Relaxed structures from a DFT study of atomic H adsorbed on amorphous SiO2 with 4.1 OH per nm²

They can include metastable forms and reference structures, such as a clean host or a free molecule. Learned potentials proposed many of the starting structures, and made any amorphous part.

A slab (H13O60Si29, net moment 1 μB), relaxed in r2SCAN+rVV10 with the first 34 atoms held:
102
Lattice="12.0481 0 0 -0.1842 12.0409 0 0 0 28" pbc="T T F"
H 6.495 8.504 5
H 1.397 2.37 5.221
H 5.891 4.253 5.189
H 11.44 11.547 5.236
O 0.269 11.591 5.618
O 0.771 2.226 5.933
O 8.161 3.645 6.092
H 10.633 4.226 6.212
Si 6.606 3.958 6.436
Si 6.571 8.685 6.449
Si 0.771 0.764 6.654
O 7.192 10.182 6.744
H 2.94 4.14 6.884
Si 9.444 3.98 7.027
O 5.941 2.668 7.147
O 7.549 7.546 7.092
O 5.076 8.57 7.086
O 2.237 0.405 7.21
O 6.488 5.182 7.481
O 9.145 0.083 7.704
O 11.695 0.874 7.784
O 9.067 5.368 7.81
O 3.884 10.753 7.875
O 9.703 2.679 7.951
Si 7.654 6.183 7.968
Si 7.948 10.878 8
Si 3.326 0.06 8.346
Si 10.2 1.178 8.301
Si 4.285 9.267 8.312
O 8.806 9.659 8.647
O 2.967 8.441 8.835
O 6.863 11.426 9.101
O 5.329 9.28 9.562
O 2.308 11.819 9.685
Si 3.01 4.296 8.332
O 2.997 5.892 8.474
O 4.472 1.165 8.66
Si 5.36 2.518 8.664
O 4.386 3.754 8.984
O 1.81 3.58 9.153
O 7.313 6.408 9.537
Si 2.84 7.025 9.583
O 6.529 2.632 9.802
O 10.347 1.09 9.9
Si 9.202 9.474 10.215
O 1.402 6.797 10.303
O 11.736 3.278 10.542
O 10.692 9.972 10.51
O 4.127 7.039 10.586
O 9.056 3.191 10.744
Si 1.304 3.307 10.672
O 8.992 7.957 10.71
Si 7.112 11.494 10.706
Si 10.463 2.362 10.906
Si 4.954 8.41 10.916
O 7.96 0.873 11.047
Si 7.628 2.449 10.976
Si 7.644 7.091 10.951
Si 2.008 0.278 11.143
O 8.184 10.365 11.101
O 1.948 1.909 11.218
O 0.337 11.765 11.369
O 6.403 7.999 11.493
O 1.707 4.571 11.638
O 5.879 11.34 11.744
Si 1.19 6.114 11.769
Si 11.438 10.554 11.824
O 3.99 9.272 11.873
O 7.926 6.063 12.179
O 2.768 11.625 12.268
O 10.711 1.817 12.39
O 11.723 6.12 12.384
O 0.243 9.296 12.378
O 7.182 2.794 12.508
O 1.976 7.166 12.739
O 10.376 11.203 12.885
Si 3.373 10.292 12.972
Si 1.19 8.449 13.393
Si 5.96 11.302 13.393
Si 10.383 0.681 13.49
H 8.035 10.469 13.631
Si 8.246 6.558 13.69
O 9.711 7.242 13.732
Si 7.468 1.841 13.801
O 8.811 0.941 13.858
Si 11.202 6.615 13.857
O 2.301 9.497 13.9
O 7.126 10.28 13.899
O 6.28 0.768 13.96
O 4.573 10.727 13.951
H 7.011 8.377 14.211
O 7.116 7.427 14.397
O 0.164 7.747 14.45
O 8.482 5.189 14.655
O 11.354 0.772 14.764
H 7.96 4.307 14.759
H 11.507 4.524 14.91
H 9.508 5.069 14.875
O 10.954 5.354 14.886
O 7.44 2.936 15.038
H 11.496 1.665 15.138
H 7.754 2.627 15.9

A slab (H13O60Si29, net moment 1 μB), relaxed in r2SCAN+rVV10 with the first 34 atoms held:
102
Lattice="12.0481 0 0 -0.1842 12.0409 0 0 0 28" pbc="T T F"
H 6.495 8.504 5
H 1.397 2.37 5.221
H 5.891 4.253 5.189
H 11.44 11.547 5.236
O 0.269 11.591 5.618
O 0.771 2.226 5.933
O 8.161 3.645 6.092
H 10.633 4.226 6.212
Si 6.606 3.958 6.436
Si 6.571 8.685 6.449
Si 0.771 0.764 6.654
O 7.192 10.182 6.744
H 2.94 4.14 6.884
Si 9.444 3.98 7.027
O 5.941 2.668 7.147
O 7.549 7.546 7.092
O 5.076 8.57 7.086
O 2.237 0.405 7.21
O 6.488 5.182 7.481
O 9.145 0.083 7.704
O 11.695 0.874 7.784
O 9.067 5.368 7.81
O 3.884 10.753 7.875
O 9.703 2.679 7.951
Si 7.654 6.183 7.968
Si 7.948 10.878 8
Si 3.326 0.06 8.346
Si 10.2 1.178 8.301
Si 4.285 9.267 8.312
O 8.806 9.659 8.647
O 2.967 8.441 8.835
O 6.863 11.426 9.101
O 5.329 9.28 9.562
O 2.308 11.819 9.685
Si 3.017 4.295 8.329
O 3.014 5.891 8.455
O 4.471 1.165 8.66
Si 5.368 2.514 8.67
O 4.387 3.748 8.986
O 1.81 3.595 9.159
O 7.321 6.417 9.536
Si 2.852 7.019 9.568
O 6.53 2.622 9.811
O 10.353 1.095 9.902
Si 9.196 9.472 10.215
O 1.408 6.78 10.274
O 10.682 9.993 10.501
O 11.731 3.277 10.55
O 4.134 7.029 10.574
Si 1.299 3.308 10.671
O 8.999 7.959 10.714
Si 7.107 11.491 10.705
O 9.043 3.181 10.774
Si 10.453 2.364 10.913
Si 4.961 8.401 10.91
O 7.967 0.862 11.033
Si 7.611 2.435 11.012
Si 7.655 7.08 10.966
Si 2.011 0.279 11.142
O 8.179 10.361 11.104
O 1.948 1.912 11.219
O 0.336 11.778 11.372
O 6.406 7.995 11.49
O 1.69 4.568 11.652
H 5.157 4.711 11.731
Si 1.18 6.118 11.742
O 5.864 11.323 11.725
O 3.965 9.255 11.848
Si 11.429 10.569 11.812
O 7.944 6.05 12.171
O 11.715 6.139 12.345
O 2.765 11.62 12.269
O 10.726 1.828 12.404
O 0.231 9.307 12.361
O 7.141 2.754 12.526
O 1.967 7.168 12.714
O 10.373 11.216 12.885
Si 3.371 10.274 12.957
Si 1.176 8.449 13.367
Si 5.954 11.276 13.378
Si 10.308 0.695 13.471
H 8.013 10.406 13.479
Si 8.236 6.459 13.731
O 8.75 0.924 13.809
Si 11.197 6.602 13.834
O 9.705 7.181 13.76
Si 7.392 1.845 13.878
O 2.283 9.495 13.883
O 7.136 10.259 13.853
O 4.575 10.672 13.937
O 6.23 0.726 13.952
H 7.027 8.338 14.13
O 7.11 7.402 14.366
O 0.154 7.751 14.422
O 8.344 5.108 14.632
O 11.265 0.954 14.751
O 11.111 5.312 14.831
H 11.844 4.697 14.911
H 9.249 4.924 14.93
H 7.542 3.694 15.071
O 7.327 2.748 15.189
H 11.177 0.394 15.523

A slab (H13O60Si29, net moment 1 μB), relaxed in r2SCAN+rVV10 with the first 34 atoms held:
102
Lattice="12.0481 0 0 -0.1842 12.0409 0 0 0 28" pbc="T T F"
H 6.495 8.504 5
H 1.397 2.37 5.221
H 5.891 4.253 5.189
H 11.44 11.547 5.236
O 0.269 11.591 5.618
O 0.771 2.226 5.933
O 8.161 3.645 6.092
H 10.633 4.226 6.212
Si 6.606 3.958 6.436
Si 6.571 8.685 6.449
Si 0.771 0.764 6.654
O 7.192 10.182 6.744
H 2.94 4.14 6.884
Si 9.444 3.98 7.027
O 5.941 2.668 7.147
O 7.549 7.546 7.092
O 5.076 8.57 7.086
O 2.237 0.405 7.21
O 6.488 5.182 7.481
O 9.145 0.083 7.704
O 11.695 0.874 7.784
O 9.067 5.368 7.81
O 3.884 10.753 7.875
O 9.703 2.679 7.951
Si 7.654 6.183 7.968
Si 7.948 10.878 8
Si 3.326 0.06 8.346
Si 10.2 1.178 8.301
Si 4.285 9.267 8.312
O 8.806 9.659 8.647
O 2.967 8.441 8.835
O 6.863 11.426 9.101
O 5.329 9.28 9.562
O 2.308 11.819 9.685
Si 3.01 4.296 8.332
O 2.996 5.891 8.475
O 4.472 1.165 8.66
Si 5.36 2.518 8.665
O 4.386 3.754 8.984
O 1.811 3.579 9.153
O 7.312 6.408 9.537
Si 2.84 7.025 9.584
O 6.529 2.632 9.803
O 10.347 1.089 9.9
Si 9.203 9.474 10.215
O 1.403 6.798 10.306
O 11.736 3.276 10.543
O 10.693 9.97 10.509
O 4.128 7.039 10.586
O 9.057 3.19 10.746
Si 1.304 3.306 10.672
O 8.992 7.957 10.71
Si 7.113 11.494 10.706
Si 10.463 2.36 10.907
Si 4.955 8.41 10.916
O 7.96 0.872 11.046
Si 7.628 2.448 10.978
Si 7.644 7.091 10.951
Si 2.009 0.278 11.143
O 8.185 10.365 11.101
O 1.949 1.909 11.218
O 0.337 11.765 11.368
O 6.404 7.999 11.493
O 1.707 4.57 11.639
O 5.88 11.339 11.745
Si 1.19 6.113 11.77
Si 11.441 10.551 11.822
O 3.99 9.271 11.874
O 7.925 6.062 12.178
O 2.767 11.624 12.269
O 10.712 1.813 12.391
O 11.724 6.12 12.386
O 0.25 9.294 12.373
O 7.183 2.791 12.511
O 1.978 7.163 12.742
O 10.379 11.198 12.885
Si 3.373 10.291 12.973
Si 1.191 8.448 13.392
Si 5.961 11.301 13.394
Si 10.385 0.676 13.49
H 8.034 10.464 13.63
Si 8.245 6.556 13.69
O 9.709 7.241 13.732
Si 7.472 1.837 13.803
O 8.813 0.934 13.857
Si 11.201 6.617 13.857
O 2.302 9.496 13.902
O 7.125 10.277 13.9
O 6.282 0.767 13.961
O 4.573 10.727 13.952
H 7.009 8.373 14.213
O 7.114 7.423 14.397
O 0.162 7.75 14.449
O 8.483 5.186 14.653
O 11.355 0.767 14.765
H 7.963 4.303 14.758
H 11.508 4.53 14.916
H 9.508 5.068 14.874
O 10.953 5.357 14.889
O 7.454 2.929 15.042
H 11.491 1.658 15.143
H 7.8 2.622 15.893

A slab (H13O60Si29, net moment 1 μB), relaxed in r2SCAN+rVV10 with the first 34 atoms held:
102
Lattice="12.0481 0 0 -0.1842 12.0409 0 0 0 28" pbc="T T F"
H 6.495 8.504 5
H 1.397 2.37 5.221
H 5.891 4.253 5.189
H 11.44 11.547 5.236
O 0.269 11.591 5.618
O 0.771 2.226 5.933
O 8.161 3.645 6.092
H 10.633 4.226 6.212
Si 6.606 3.958 6.436
Si 6.571 8.685 6.449
Si 0.771 0.764 6.654
O 7.192 10.182 6.744
H 2.94 4.14 6.884
Si 9.444 3.98 7.027
O 5.941 2.668 7.147
O 7.549 7.546 7.092
O 5.076 8.57 7.086
O 2.237 0.405 7.21
O 6.488 5.182 7.481
O 9.145 0.083 7.704
O 11.695 0.874 7.784
O 9.067 5.368 7.81
O 3.884 10.753 7.875
O 9.703 2.679 7.951
Si 7.654 6.183 7.968
Si 7.948 10.878 8
Si 3.326 0.06 8.346
Si 10.2 1.178 8.301
Si 4.285 9.267 8.312
O 8.806 9.659 8.647
O 2.967 8.441 8.835
O 6.863 11.426 9.101
O 5.329 9.28 9.562
O 2.308 11.819 9.685
Si 3.018 4.295 8.329
O 3.017 5.892 8.452
O 4.471 1.165 8.66
Si 5.367 2.514 8.669
O 4.386 3.747 8.988
O 1.81 3.596 9.157
O 7.323 6.419 9.537
Si 2.854 7.018 9.566
O 6.53 2.623 9.81
O 10.353 1.096 9.902
Si 9.197 9.473 10.215
O 1.409 6.778 10.27
O 11.73 3.278 10.548
O 10.683 9.995 10.5
O 4.137 7.026 10.571
Si 1.299 3.308 10.669
O 9.002 7.96 10.715
Si 7.107 11.491 10.704
O 9.043 3.182 10.775
Si 10.452 2.365 10.913
Si 4.96 8.4 10.91
O 7.966 0.862 11.033
Si 7.61 2.435 11.01
Si 7.655 7.084 10.966
Si 2.011 0.279 11.142
O 8.18 10.362 11.103
O 1.947 1.913 11.218
O 0.336 11.779 11.374
O 6.409 8.002 11.488
O 1.691 4.568 11.65
Si 1.18 6.118 11.737
O 5.864 11.322 11.724
O 3.961 9.257 11.841
Si 11.427 10.571 11.813
O 7.937 6.054 12.174
O 11.716 6.137 12.342
O 2.765 11.621 12.27
O 10.727 1.831 12.404
O 0.226 9.309 12.365
O 7.133 2.757 12.523
O 1.964 7.171 12.708
O 10.369 11.219 12.884
Si 3.371 10.274 12.955
Si 1.174 8.449 13.365
Si 5.954 11.275 13.377
Si 10.306 0.699 13.47
H 8.015 10.408 13.475
H 4.657 6.732 13.551
Si 8.239 6.462 13.732
O 8.748 0.932 13.807
Si 11.2 6.598 13.832
O 9.709 7.18 13.756
O 6.228 0.726 13.95
Si 7.386 1.848 13.875
O 2.283 9.495 13.882
O 7.139 10.261 13.852
O 4.577 10.668 13.935
H 7.034 8.346 14.134
O 7.124 7.411 14.377
O 0.156 7.747 14.421
O 8.344 5.11 14.631
O 11.262 0.955 14.751
O 11.113 5.309 14.829
H 11.845 4.694 14.911
H 9.248 4.924 14.932
H 7.536 3.697 15.069
O 7.318 2.752 15.185
H 11.18 0.387 15.518
